Relaxed structures: F-43m GaP(110) on Cmcm BaZnOS(110)

6 cells of GaP(110) on 3 of BaZnOS(110), with [1-1-2] along [1-10]; the film is strained by +0.9% and −2.9% in the plane and +0.6% along its normal. The learned potential PET-MAD placed the film on the substrate, for up to three pairs of terminations. DFT then relaxed up to 6 Å on each side of the interface, with the rest of the substrate held and the rest of the film rigid, and the same atoms of each slab alone.

The interface (30 Ba, 60 Ga, 30 O, 60 P, 30 S and 30 Zn atoms), relaxed in r2SCAN+rVV10:
240
Lattice="0 6.7132 0 -18.283 0 0 0 0 50.4" pbc="T T F"
S -16.76 3.465 6.588
S -10.666 3.465 6.588
S -4.572 3.465 6.588
Ba -13.713 2.953 7.169
Ba -7.618 2.953 7.169
Ba -1.524 2.953 7.169
Ba -16.76 0.067 7.832
Ba -10.665 0.067 7.832
Ba -4.571 0.067 7.832
S -13.714 6.024 7.921
S -7.619 6.024 7.921
S -1.525 6.024 7.921
Zn -16.76 3.237 8.85
Zn -10.666 3.237 8.85
Zn -4.571 3.237 8.85
O -15.222 2.078 9.332
O -12.211 2.082 9.333
O -9.127 2.078 9.332
O -6.116 2.082 9.333
O -3.033 2.078 9.332
O -0.022 2.082 9.333
Zn -13.713 0.824 9.656
Zn -7.619 0.824 9.656
Zn -1.525 0.824 9.656
S -16.759 5.017 10.407
S -10.665 5.017 10.407
S -4.571 5.017 10.407
Ba -13.712 3.988 10.781
Ba -7.618 3.988 10.781
Ba -1.523 3.988 10.781
Ba -16.761 1.367 11.559
Ba -10.666 1.367 11.559
Ba -4.572 1.367 11.559
S -13.714 0.287 11.909
S -7.62 0.287 11.909
S -1.526 0.287 11.909
Zn -16.759 4.467 12.674
Zn -10.665 4.467 12.674
Zn -4.571 4.467 12.674
O -15.236 3.259 13.044
O -12.189 3.259 13.044
O -9.142 3.259 13.044
O -6.094 3.259 13.044
O -3.047 3.259 13.044
O 0 3.259 13.044
Zn -13.712 2.05 13.414
Zn -7.618 2.05 13.414
Zn -1.524 2.05 13.414
S -16.759 6.209 14.196
S -10.665 6.209 14.196
S -4.571 6.209 14.196
Ba -13.712 5.146 14.522
Ba -7.618 5.146 14.522
Ba -1.524 5.146 14.522
Ba -16.759 2.523 15.325
Ba -10.665 2.523 15.325
Ba -4.571 2.523 15.325
S -13.712 1.46 15.651
S -7.618 1.46 15.651
S -1.524 1.46 15.651
Zn -16.759 5.619 16.433
Zn -10.665 5.619 16.433
Zn -4.571 5.619 16.433
O -15.236 4.41 16.803
O -12.189 4.41 16.803
O -9.142 4.41 16.803
O -6.094 4.41 16.803
O -3.047 4.41 16.803
O 0 4.41 16.803
Zn -13.712 3.202 17.173
Zn -7.618 3.202 17.173
Zn -1.524 3.202 17.173
S -16.759 0.647 17.956
S -10.665 0.647 17.956
S -4.571 0.647 17.956
Ba -13.712 6.297 18.281
Ba -7.618 6.297 18.281
Ba -1.524 6.297 18.281
Ba -16.759 3.675 19.085
Ba -10.665 3.675 19.085
Ba -4.571 3.675 19.085
S -13.712 2.611 19.41
S -7.618 2.611 19.41
S -1.524 2.611 19.41
Zn -10.654 0.049 20.215
Zn -4.556 0.02 20.197
Zn -16.744 0.118 20.198
O -9.134 5.508 20.447
O -3.078 5.523 20.511
O -18.277 5.625 20.497
O -6.074 5.541 20.571
O -15.249 5.609 20.574
O -12.191 5.562 20.587
Zn -13.734 4.376 20.833
Zn -1.495 4.424 20.886
Zn -7.631 4.358 20.968
S -10.786 1.755 21.769
Ba -7.556 0.744 21.918
S -16.762 1.73 21.894
S -4.488 1.629 21.964
Ba -1.432 0.907 22.103
Ba -13.76 0.573 22.388
Ba -10.852 4.71 22.76
Ba -16.772 4.894 22.791
S -13.986 3.58 22.928
Ba -4.471 4.731 22.857
S -1.446 4.028 23.104
S -7.409 3.624 23.17
O -9.161 6.433 23.461
Zn -10.074 1.269 23.963
Zn -4.532 1.156 24.199
Zn -16.919 1.726 24.388
Zn -8.268 5.22 24.504
O -15.87 0.028 24.577
O -6.335 0.162 24.695
O -0.56 0.893 24.67
O -12.481 5.798 24.669
O -3.355 6.187 24.707
Zn -1.405 5.722 24.845
Zn -13.176 4.003 24.953
Ga -16.389 3.713 26.018
P -15.489 6.107 26.03
Ga -1.182 1.979 26.094
Ga -10.261 2.098 26.128
P -3.534 2.112 26.131
P -6.2 6.372 26.233
Ga -13.178 6.607 26.188
P -12.612 2.207 26.288
P -0.406 4.229 26.309
P -9.535 4.336 26.271
Ga -3.886 6.529 26.506
Ga -7.312 4.356 26.762
Ga -16.295 0.698 28.009
Ga -7.219 0.839 28.1
P -0.357 0.849 28.079
P -9.527 0.963 28.105
P -15.632 2.988 28.15
Ga -4.071 3.109 28.176
P -12.556 5.404 28.17
Ga -10.239 5.453 28.213
P -6.377 3.027 28.315
Ga -13.322 3.149 28.256
P -3.28 5.293 28.318
Ga -0.958 5.296 28.272
Ga -1.02 1.938 30.068
P -12.533 1.992 30.134
Ga -10.21 1.999 30.104
P -3.353 1.97 30.103
Ga -16.291 4.155 30.086
P -9.501 4.246 30.104
P -15.606 6.411 30.061
Ga -13.283 6.474 30.121
P -6.446 6.457 30.066
Ga -4.122 6.471 30.145
Ga -7.196 4.239 30.18
P -0.311 4.172 30.184
Ga -16.306 0.853 32.045
P -9.481 0.851 32.045
Ga -7.164 0.853 32.045
P -0.339 0.851 32.045
P -15.575 3.089 32.045
Ga -13.259 3.09 32.045
P -6.434 3.089 32.045
Ga -4.117 3.09 32.045
P -12.528 5.327 32.045
Ga -10.212 5.328 32.045
P -3.387 5.327 32.045
Ga -1.07 5.328 32.045
P -12.528 1.97 33.977
Ga -10.212 1.972 33.977
P -3.387 1.97 33.977
Ga -1.07 1.972 33.977
Ga -16.306 4.209 33.977
P -9.481 4.208 33.977
Ga -7.164 4.209 33.977
P -0.339 4.208 33.977
P -15.575 6.446 33.977
Ga -13.259 6.447 33.977
P -6.434 6.446 33.977
Ga -4.117 6.447 33.977
Ga -16.306 0.853 35.91
P -9.481 0.851 35.91
Ga -7.164 0.853 35.91
P -0.339 0.851 35.91
P -15.575 3.089 35.91
Ga -13.259 3.09 35.91
P -6.434 3.089 35.91
Ga -4.117 3.09 35.91
P -12.528 5.327 35.91
Ga -10.212 5.328 35.91
P -3.387 5.327 35.91
Ga -1.07 5.328 35.91
P -12.528 1.97 37.842
Ga -10.212 1.972 37.842
P -3.387 1.97 37.842
Ga -1.07 1.972 37.842
Ga -16.306 4.209 37.842
P -9.481 4.208 37.842
Ga -7.164 4.209 37.842
P -0.339 4.208 37.842
P -15.575 6.446 37.842
Ga -13.259 6.447 37.842
P -6.434 6.446 37.842
Ga -4.117 6.447 37.842
Ga -16.311 0.868 39.748
Ga -7.17 0.868 39.748
Ga -13.264 3.105 39.748
Ga -4.123 3.105 39.748
Ga -10.217 5.343 39.748
Ga -1.075 5.343 39.748
P -9.494 0.873 39.79
P -0.352 0.873 39.79
P -15.588 3.111 39.79
P -6.447 3.111 39.79
P -12.541 5.348 39.79
P -3.4 5.348 39.79
P -12.533 1.971 41.685
P -3.391 1.971 41.685
P -9.486 4.209 41.685
P -0.344 4.209 41.685
P -15.58 6.447 41.685
P -6.439 6.447 41.685
Ga -10.215 1.969 41.778
Ga -1.073 1.969 41.778
Ga -16.309 4.207 41.778
Ga -7.168 4.207 41.778
Ga -13.262 6.445 41.778
Ga -4.12 6.445 41.778
Ga -16.528 1.169 43.233
Ga -7.386 1.169 43.233
Ga -13.48 3.407 43.233
Ga -4.339 3.407 43.233
Ga -10.433 5.645 43.233
Ga -1.292 5.645 43.233
P -9.584 0.983 43.845
P -0.443 0.983 43.845
P -15.679 3.221 43.845
P -6.537 3.221 43.845
P -12.632 5.458 43.845
P -3.49 5.458 43.845

The strained slab of F-43m GaP(110) alone (60 Ga and 60 P atoms), relaxed in r2SCAN+rVV10:
120
Lattice="0 6.7132 0 -18.283 0 0 0 0 32" pbc="T T F"
P -12.632 2.107 7.1
P -3.491 2.108 7.1
P -9.586 4.344 7.1
P -0.443 4.345 7.099
P -15.68 6.582 7.1
P -6.538 6.582 7.101
Ga -13.482 0.056 7.713
Ga -4.34 0.058 7.714
Ga -10.434 2.294 7.713
Ga -1.293 2.295 7.714
Ga -16.529 4.531 7.712
Ga -7.388 4.532 7.713
Ga -16.308 0.858 9.167
Ga -7.167 0.859 9.168
Ga -13.261 3.096 9.167
Ga -4.12 3.097 9.168
Ga -10.214 5.333 9.167
Ga -1.072 5.333 9.167
P -9.486 0.858 9.262
P -0.344 0.858 9.262
P -15.58 3.096 9.262
P -6.438 3.096 9.262
P -12.533 5.333 9.262
P -3.39 5.334 9.262
P -12.538 1.996 11.154
Ga -10.215 1.995 11.197
P -3.396 1.997 11.154
Ga -1.073 1.996 11.197
Ga -16.309 4.233 11.197
P -9.491 4.235 11.154
Ga -7.168 4.234 11.197
P -0.35 4.235 11.154
P -15.585 6.472 11.155
Ga -13.261 6.471 11.197
P -6.444 6.473 11.154
Ga -4.12 6.472 11.197
Ga -16.301 0.86 13.101
P -9.476 0.858 13.101
Ga -7.16 0.86 13.101
P -0.335 0.858 13.101
P -15.571 3.096 13.101
Ga -13.254 3.098 13.101
P -6.429 3.096 13.101
Ga -4.113 3.098 13.101
P -12.523 5.334 13.101
Ga -10.207 5.335 13.101
P -3.382 5.334 13.101
Ga -1.066 5.335 13.101
P -12.523 1.977 15.033
Ga -10.207 1.979 15.033
P -3.382 1.977 15.033
Ga -1.066 1.979 15.033
Ga -16.301 4.216 15.033
P -9.476 4.215 15.033
Ga -7.16 4.216 15.033
P -0.335 4.215 15.033
P -15.571 6.453 15.033
Ga -13.254 6.454 15.033
P -6.429 6.453 15.033
Ga -4.113 6.454 15.033
Ga -16.301 0.86 16.965
P -9.476 0.858 16.966
Ga -7.16 0.86 16.965
P -0.335 0.858 16.966
P -15.571 3.096 16.966
Ga -13.254 3.098 16.965
P -6.429 3.096 16.966
Ga -4.113 3.098 16.965
P -12.523 5.334 16.966
Ga -10.207 5.335 16.965
P -3.382 5.334 16.966
Ga -1.066 5.335 16.965
P -12.523 1.977 18.898
Ga -10.207 1.979 18.898
P -3.382 1.977 18.898
Ga -1.066 1.979 18.898
Ga -16.301 4.216 18.898
P -9.476 4.215 18.898
Ga -7.16 4.216 18.898
P -0.335 4.215 18.898
P -15.571 6.453 18.898
Ga -13.254 6.454 18.898
P -6.429 6.453 18.898
Ga -4.113 6.454 18.898
Ga -16.307 0.875 20.804
P -9.489 0.88 20.846
Ga -7.165 0.875 20.804
P -0.348 0.88 20.846
P -15.584 3.118 20.846
Ga -13.259 3.112 20.804
P -6.442 3.118 20.846
Ga -4.118 3.112 20.804
P -12.537 5.355 20.846
Ga -10.212 5.35 20.804
P -3.395 5.355 20.846
Ga -1.071 5.35 20.804
P -12.528 1.978 22.74
P -3.387 1.978 22.74
P -9.481 4.216 22.74
P -0.34 4.216 22.74
P -15.576 6.454 22.74
P -6.434 6.454 22.74
Ga -10.21 1.976 22.834
Ga -1.069 1.976 22.834
Ga -16.304 4.214 22.834
Ga -7.163 4.214 22.834
Ga -13.257 6.452 22.834
Ga -4.116 6.452 22.834
Ga -16.523 1.177 24.288
Ga -7.381 1.177 24.288
Ga -13.476 3.414 24.288
Ga -4.334 3.414 24.288
Ga -10.429 5.652 24.288
Ga -1.287 5.652 24.288
P -9.58 0.99 24.901
P -0.438 0.99 24.901
P -15.674 3.228 24.901
P -6.533 3.228 24.901
P -12.627 5.465 24.901
P -3.485 5.465 24.901

The interface (30 Ba, 60 Ga, 30 O, 60 P, 30 S and 30 Zn atoms), relaxed in r2SCAN+rVV10:
240
Lattice="0 6.7132 0 -18.283 0 0 0 0 51.2" pbc="T T F"
Zn -16.76 2.069 6.712
Zn -10.665 2.069 6.712
Zn -4.571 2.069 6.712
O -15.213 1.114 7.074
O -12.207 1.108 7.077
O -9.119 1.114 7.074
O -6.113 1.108 7.077
O -3.025 1.114 7.074
O -0.018 1.108 7.077
Zn -13.713 0.054 7.312
Zn -7.619 0.054 7.312
Zn -1.524 0.054 7.312
S -16.761 4.039 7.802
S -10.666 4.039 7.802
S -4.572 4.039 7.802
Ba -13.712 2.984 8.229
Ba -7.618 2.984 8.229
Ba -1.523 2.984 8.229
Ba -16.76 0.135 9.082
Ba -10.666 0.135 9.082
Ba -4.572 0.135 9.082
S -13.716 5.845 9.402
S -7.622 5.845 9.402
S -1.527 5.845 9.402
Zn -16.759 3.32 10.061
Zn -10.665 3.32 10.061
Zn -4.571 3.32 10.061
O -15.229 2.145 10.498
O -12.195 2.144 10.498
O -9.134 2.145 10.498
O -6.101 2.144 10.498
O -3.04 2.145 10.498
O -0.007 2.144 10.498
Zn -13.713 0.936 10.859
Zn -7.618 0.936 10.859
Zn -1.524 0.936 10.859
S -16.759 5.057 11.656
S -10.665 5.057 11.656
S -4.571 5.057 11.656
Ba -13.712 3.994 11.981
Ba -7.618 3.994 11.981
Ba -1.524 3.994 11.981
Ba -16.759 1.372 12.785
Ba -10.665 1.372 12.785
Ba -4.571 1.372 12.785
S -13.712 0.308 13.11
S -7.618 0.308 13.11
S -1.524 0.308 13.11
Zn -16.759 4.467 13.893
Zn -10.665 4.467 13.893
Zn -4.571 4.467 13.893
O -15.236 3.259 14.263
O -12.189 3.259 14.263
O -9.142 3.259 14.263
O -6.094 3.259 14.263
O -3.047 3.259 14.263
O 0 3.259 14.263
Zn -13.712 2.05 14.633
Zn -7.618 2.05 14.633
Zn -1.524 2.05 14.633
S -16.759 6.209 15.415
S -10.665 6.209 15.415
S -4.571 6.209 15.415
Ba -13.712 5.146 15.741
Ba -7.618 5.146 15.741
Ba -1.524 5.146 15.741
Ba -16.759 2.523 16.544
Ba -10.665 2.523 16.544
Ba -4.571 2.523 16.544
S -13.712 1.46 16.87
S -7.618 1.46 16.87
S -1.524 1.46 16.87
Zn -16.759 5.619 17.652
Zn -10.665 5.619 17.652
Zn -4.571 5.619 17.652
O -15.236 4.41 18.022
O -12.189 4.41 18.022
O -9.142 4.41 18.022
O -6.094 4.41 18.022
O -3.047 4.41 18.022
O 0 4.41 18.022
Zn -13.712 3.202 18.392
Zn -7.618 3.202 18.392
Zn -1.524 3.202 18.392
S -16.762 0.691 19.111
S -10.632 0.626 19.185
S -4.595 0.658 19.174
Ba -13.704 6.301 19.486
Ba -7.625 6.288 19.529
Ba -1.519 6.357 19.483
Ba -10.674 3.619 20.305
Ba -16.759 3.678 20.294
Ba -4.564 3.664 20.289
S -13.719 2.59 20.594
S -7.594 2.611 20.678
S -1.534 2.696 20.712
Zn -10.666 0.028 21.439
Zn -4.578 0.142 21.438
Zn -16.764 0.188 21.357
O -18.182 5.554 21.619
O -12.178 5.499 21.717
O -3.149 5.505 21.651
O -15.225 5.665 21.737
O -6.148 5.627 21.837
O -9.182 5.466 21.851
Zn -13.752 4.369 22.097
Zn -1.498 4.641 22.109
Zn -7.625 4.363 22.195
S -16.774 1.776 23.008
S -10.661 1.597 23.077
S -4.553 1.691 23.139
Ba -13.732 0.878 23.23
Ba -7.641 0.797 23.359
Ba -1.466 1.318 23.521
Ba -10.812 4.565 23.947
Ba -4.585 4.77 23.87
Ba -16.628 4.932 23.905
S -13.818 3.794 24.26
S -1.402 5.128 24.493
S -7.577 4.094 24.607
P -15.939 0.581 26.678
P -6.881 0.793 26.659
P -0.793 2.712 26.712
P -10.011 2.939 26.806
Ga -7.676 3.026 26.787
P -12.869 5.27 26.846
Ga -1.601 4.904 26.87
P -3.898 5.163 26.905
Ga -4.702 0.566 27.286
Ga -16.87 2.601 27.267
Ga -13.78 0.552 27.438
Ga -10.723 4.986 27.538
P -6.853 4.16 28.741
P -0.727 6.236 28.702
Ga -16.693 6.312 28.739
Ga -7.439 6.445 28.729
Ga -1.397 1.778 28.783
Ga -10.554 1.948 28.832
P -15.942 4.078 28.807
Ga -13.619 4.18 28.798
P -3.727 1.928 28.866
P -12.87 1.976 28.945
Ga -4.544 4.143 28.873
P -9.748 6.467 28.942
P -15.965 0.728 30.72
P -6.784 0.797 30.745
Ga -7.517 3.046 30.722
P -0.704 2.957 30.731
Ga -1.412 5.213 30.731
Ga -13.647 0.771 30.814
Ga -4.47 0.768 30.79
Ga -16.669 2.978 30.787
P -9.838 3.03 30.787
P -3.743 5.247 30.781
P -12.896 5.263 30.769
Ga -10.565 5.257 30.805
P -12.883 1.895 32.698
Ga -10.567 1.894 32.698
P -3.742 1.895 32.698
Ga -1.425 1.894 32.698
P -15.93 4.133 32.698
Ga -13.614 4.131 32.698
P -6.789 4.133 32.698
Ga -4.472 4.131 32.698
Ga -16.661 6.369 32.698
P -9.836 6.37 32.698
Ga -7.519 6.369 32.698
P -0.694 6.37 32.698
P -15.93 0.776 34.63
Ga -13.614 0.775 34.63
P -6.789 0.776 34.63
Ga -4.472 0.775 34.63
Ga -16.661 3.013 34.63
P -9.836 3.014 34.63
Ga -7.519 3.013 34.63
P -0.694 3.014 34.63
P -12.883 5.252 34.63
Ga -10.567 5.25 34.63
P -3.742 5.252 34.63
Ga -1.425 5.25 34.63
P -12.883 1.895 36.563
Ga -10.567 1.894 36.563
P -3.742 1.895 36.563
Ga -1.425 1.894 36.563
P -15.93 4.133 36.563
Ga -13.614 4.131 36.563
P -6.789 4.133 36.563
Ga -4.472 4.131 36.563
Ga -16.661 6.369 36.563
P -9.836 6.37 36.563
Ga -7.519 6.369 36.563
P -0.694 6.37 36.563
P -15.93 0.776 38.495
Ga -13.614 0.775 38.495
P -6.789 0.776 38.495
Ga -4.472 0.775 38.495
Ga -16.661 3.013 38.495
P -9.836 3.014 38.495
Ga -7.519 3.013 38.495
P -0.694 3.014 38.495
P -12.883 5.252 38.495
Ga -10.567 5.25 38.495
P -3.742 5.252 38.495
Ga -1.425 5.25 38.495
P -12.896 1.874 40.443
Ga -10.572 1.879 40.401
P -3.755 1.874 40.443
Ga -1.431 1.879 40.401
P -15.943 4.111 40.443
Ga -13.619 4.117 40.401
P -6.802 4.111 40.443
Ga -4.478 4.117 40.401
P -9.849 6.349 40.443
P -0.708 6.349 40.443
Ga -16.666 6.354 40.401
Ga -7.525 6.354 40.401
P -15.935 0.775 42.337
P -6.794 0.775 42.337
P -9.841 3.013 42.337
P -0.699 3.013 42.337
P -12.888 5.251 42.337
P -3.747 5.251 42.337
Ga -13.617 0.777 42.431
Ga -4.475 0.777 42.431
Ga -16.664 3.015 42.431
Ga -7.522 3.015 42.431
Ga -10.57 5.253 42.431
Ga -1.428 5.253 42.431
Ga -10.788 1.577 43.885
Ga -1.647 1.577 43.885
Ga -13.835 3.815 43.885
Ga -4.694 3.815 43.885
Ga -16.883 6.052 43.885
Ga -7.741 6.052 43.885
P -12.987 1.764 44.498
P -3.845 1.764 44.498
P -16.034 4.001 44.498
P -6.892 4.001 44.498
P -9.94 6.239 44.498
P -0.798 6.239 44.498

The interface (30 Ba, 60 Ga, 30 O, 60 P, 30 S and 30 Zn atoms), relaxed in r2SCAN+rVV10:
240
Lattice="0 6.7132 0 -18.283 0 0 0 0 51.2" pbc="T T F"
Ba -16.757 0.262 6.572
Ba -10.663 0.262 6.572
Ba -4.569 0.262 6.572
S -13.714 5.927 6.589
S -7.62 5.927 6.589
S -1.526 5.927 6.589
Zn -16.758 3.242 7.906
Zn -10.664 3.242 7.906
Zn -4.57 3.242 7.906
O -18.199 2.05 7.985
O -15.323 2.047 7.979
O -12.105 2.05 7.985
O -9.228 2.047 7.979
O -6.01 2.05 7.985
O -3.134 2.047 7.979
Zn -13.712 0.891 8.097
Zn -7.617 0.891 8.097
Zn -1.523 0.891 8.097
S -16.759 5.123 9.051
S -10.664 5.123 9.051
S -4.57 5.123 9.051
Ba -13.712 4.001 9.18
Ba -7.618 4.001 9.18
Ba -1.523 4.001 9.18
Ba -16.761 1.305 10.324
Ba -10.666 1.305 10.324
Ba -4.572 1.305 10.324
S -13.715 0.315 10.465
S -7.621 0.315 10.465
S -1.527 0.315 10.465
Zn -16.759 4.447 11.301
Zn -10.665 4.447 11.301
Zn -4.57 4.447 11.301
O -15.236 3.259 11.639
O -12.189 3.259 11.639
O -9.142 3.259 11.639
O -6.094 3.259 11.639
O -3.047 3.259 11.639
O 0 3.259 11.639
Zn -13.712 2.05 12.009
Zn -7.618 2.05 12.009
Zn -1.524 2.05 12.009
S -16.759 6.209 12.792
S -10.665 6.209 12.792
S -4.571 6.209 12.792
Ba -13.712 5.146 13.117
Ba -7.618 5.146 13.117
Ba -1.524 5.146 13.117
Ba -16.759 2.523 13.921
Ba -10.665 2.523 13.921
Ba -4.571 2.523 13.921
S -13.712 1.46 14.246
S -7.618 1.46 14.246
S -1.524 1.46 14.246
Zn -16.759 5.619 15.029
Zn -10.665 5.619 15.029
Zn -4.571 5.619 15.029
O -15.236 4.41 15.399
O -12.189 4.41 15.399
O -9.142 4.41 15.399
O -6.094 4.41 15.399
O -3.047 4.41 15.399
O 0 4.41 15.399
Zn -13.712 3.202 15.769
Zn -7.618 3.202 15.769
Zn -1.524 3.202 15.769
S -16.759 0.647 16.551
S -10.665 0.647 16.551
S -4.571 0.647 16.551
Ba -13.712 6.297 16.877
Ba -7.618 6.297 16.877
Ba -1.524 6.297 16.877
Ba -16.759 3.675 17.68
Ba -10.665 3.675 17.68
Ba -4.571 3.675 17.68
S -13.712 2.611 18.006
S -7.618 2.611 18.006
S -1.524 2.611 18.006
Zn -16.759 0.057 18.788
Zn -10.665 0.057 18.788
Zn -4.571 0.057 18.788
O -6.095 5.55 19.116
O -12.209 5.56 19.142
O -9.138 5.554 19.113
O -3.027 5.561 19.144
O -15.251 5.543 19.187
O -18.278 5.559 19.167
Zn -13.712 4.368 19.529
Zn -7.616 4.365 19.493
Zn -1.52 4.375 19.513
S -10.684 1.789 20.3
S -4.548 1.793 20.288
S -16.761 1.759 20.434
Ba -13.727 0.809 20.538
Ba -7.615 0.77 20.451
Ba -1.512 0.806 20.504
Ba -10.674 4.836 21.526
Ba -4.586 4.763 21.588
Ba -16.717 4.888 21.553
S -7.643 3.636 21.694
S -13.738 3.705 21.811
S -1.435 3.727 21.794
Zn -4.653 1.136 22.596
Zn -10.628 1.201 22.63
O -9.067 0.011 22.72
O -6.204 6.666 22.654
O -15.119 0.044 22.832
O -3.008 0.02 22.769
O -12.243 0.077 22.83
O -0.105 0.121 22.918
Zn -7.652 5.491 22.871
Zn -16.718 1.101 23.009
Zn -13.669 5.574 23.009
Zn -1.521 5.605 22.954
S -10.59 3.001 24.024
S -4.734 2.8 24.098
Ba -7.654 1.727 24.155
Ba -1.803 1.864 24.216
Ba -13.463 1.846 24.35
S -16.485 2.834 24.587
P -15.636 6.467 26.705
Ga -16.467 1.982 26.8
P -12.631 4.206 26.811
P -3.414 4.26 26.845
P -9.525 1.88 26.919
P -6.515 6.457 26.866
P -0.487 1.969 27.074
Ga -10.421 3.966 27.335
Ga -13.495 6.246 27.456
Ga -4.302 6.29 27.455
Ga -7.36 1.748 27.646
Ga -1.253 4.071 27.555
P -15.616 3.178 28.782
Ga -16.198 5.472 28.821
Ga -13.301 3.208 28.883
Ga -4.044 3.241 28.907
Ga -7.18 5.436 28.91
Ga -10.18 0.91 28.964
P -12.508 0.972 28.981
P -3.381 0.988 29.027
Ga -1.058 0.961 29.05
P -6.366 3.24 29.047
P -9.497 5.376 28.959
P -0.244 5.486 29.035
Ga -16.254 2.11 30.826
P -9.472 2.059 30.906
P -0.301 2.091 30.946
P -12.543 4.296 30.87
Ga -10.219 4.291 30.929
P -3.355 4.324 30.899
Ga -1.026 4.317 30.935
Ga -13.253 6.547 30.929
P -6.448 6.54 30.886
Ga -4.126 6.548 30.94
P -15.567 6.555 30.861
Ga -7.149 2.071 30.952
P -12.509 0.966 32.84
Ga -10.192 0.965 32.839
P -3.367 0.966 32.84
Ga -1.051 0.965 32.839
P -15.556 3.204 32.84
Ga -13.239 3.203 32.839
P -6.414 3.204 32.84
Ga -4.098 3.203 32.839
Ga -16.287 5.44 32.839
P -9.462 5.442 32.84
Ga -7.145 5.44 32.839
P -0.32 5.442 32.84
Ga -16.287 2.084 34.772
P -9.462 2.085 34.772
Ga -7.145 2.084 34.772
P -0.32 2.085 34.772
P -12.509 4.323 34.772
Ga -10.192 4.321 34.772
P -3.367 4.323 34.772
Ga -1.051 4.321 34.772
P -15.556 6.561 34.772
Ga -13.239 6.559 34.772
P -6.414 6.561 34.772
Ga -4.098 6.559 34.772
P -12.509 0.966 36.705
Ga -10.192 0.965 36.704
P -3.367 0.966 36.705
Ga -1.051 0.965 36.704
P -15.556 3.204 36.705
Ga -13.239 3.203 36.704
P -6.414 3.204 36.705
Ga -4.098 3.203 36.704
Ga -16.287 5.44 36.704
P -9.462 5.442 36.705
Ga -7.145 5.44 36.704
P -0.32 5.442 36.705
Ga -16.287 2.084 38.637
P -9.462 2.085 38.637
Ga -7.145 2.084 38.637
P -0.32 2.085 38.637
P -12.509 4.323 38.637
Ga -10.192 4.321 38.637
P -3.367 4.323 38.637
Ga -1.051 4.321 38.637
P -15.556 6.561 38.637
Ga -13.239 6.559 38.637
P -6.414 6.561 38.637
Ga -4.098 6.559 38.637
Ga -10.198 0.95 40.543
Ga -1.056 0.95 40.543
Ga -13.245 3.188 40.543
Ga -4.103 3.188 40.543
Ga -16.292 5.425 40.543
Ga -7.15 5.425 40.543
P -12.522 0.945 40.584
P -3.38 0.945 40.584
P -15.569 3.182 40.584
P -6.427 3.182 40.584
P -9.475 5.42 40.584
P -0.333 5.42 40.584
P -9.466 2.084 42.479
P -0.325 2.084 42.479
P -12.514 4.322 42.479
P -3.372 4.322 42.479
P -15.561 6.56 42.479
P -6.419 6.56 42.479
Ga -16.29 2.086 42.573
Ga -7.148 2.086 42.573
Ga -10.195 4.324 42.573
Ga -1.054 4.324 42.573
Ga -13.242 6.561 42.573
Ga -4.101 6.561 42.573
Ga -10.414 0.648 44.027
Ga -1.272 0.648 44.027
Ga -13.461 2.886 44.027
Ga -4.319 2.886 44.027
Ga -16.508 5.123 44.027
Ga -7.367 5.123 44.027
P -12.612 0.835 44.639
P -3.471 0.835 44.639
P -15.659 3.072 44.639
P -6.518 3.072 44.639
P -9.565 5.31 44.639
P -0.424 5.31 44.639
